Computed properties of FrAlPo2 (C2/c)

The starting structure is a guess, made by putting other elements into another crystal's structure, with its cell estimated from like compounds, by learned potentials and a fit to DFT's volumes.

VASP relaxed the cell in HSE06, with PBE PAW potentials (Al, Po_d, Fr_sv), a 450 eV cutoff, Gaussian smearing of 0.02 eV, 25% exact exchange screened at 0.2 1/Å, Pulay mixing, and energies, forces and stresses corrected to twice the k-points along each axis by r2SCAN's change. A copy was also relaxed with r2SCAN (VASP) and the machine-learned potential PET-MAD-S 1.6.

Computing times, on virtual CPUs of a shared Intel Xeon server
Method | k-points | One run
HSE06 (VASP) | 2×2×2 | 6.7 min on 4 CPUs
r2SCAN (VASP) | 4×4×4 | 4.7 min on 2 CPUs
HSE12 (VASP) | 2×2×2 | 2.1 min on 8 CPUs
PET-MAD-S 1.6 | n/a | under 1 s on 1 CPU
One run is the wall time to compute the 8-atom cell from scratch, at fixed geometry with those k-points, plus any analysis of its bands, orbitals and charges, which differs between methods. Semilocal runs correct the energies, forces and stresses of HSE06 (VASP) for a coarse k-mesh, and a single run's time leaves them out.

Spin-orbit coupling splits the 6p bands of Po by 2 eV or more, so the gaps, masses and densities of states of a method without it are rough. The HSE06 k-mesh is coarse, which can put its gap about 0.1 eV off.

The crystal is monoclinic (C2/c). Its primitive cell in POSCAR format:
FrAlPo2
1.0
4.2859 -6.9209 0.0364
4.2859 6.9209 0.0364
-2.7538 0 6.1918
Al Po Fr
2 4 2
Direct
0.4979 0.5021 0.25
0.5021 0.4979 0.75
0.7981 0.5758 0.0985
0.2019 0.4242 0.9015
0.4242 0.2019 0.4015
0.5758 0.7981 0.5985
0.8671 0.1329 0.25
0.1329 0.8671 0.75

At 0 K, PBEsol in the program VASP finds no imaginary vibration at the zone centre.

Property | Method and value
Band gap (eV) | HSE06 gives 2.13, r2SCAN gives 1.92
Formation energy (eV/atom) | HSE06 gives −0.754, r2SCAN gives −0.771, PET-MAD-S 1.6 gives −0.674
Volume per atom (Å³) | HSE06 gives 46.09, r2SCAN gives 45.57, PET-MAD-S 1.6 gives 46.83
Bulk modulus (GPa) | PET-MAD-S 1.6 gives 9

In HSE06 the gap is indirect. All-electron PBEsol in the program FLEUR disagrees on the band gap, giving 1.32 eV. PBEsol in the program VASP disagrees on the band gap, giving 1.36 eV.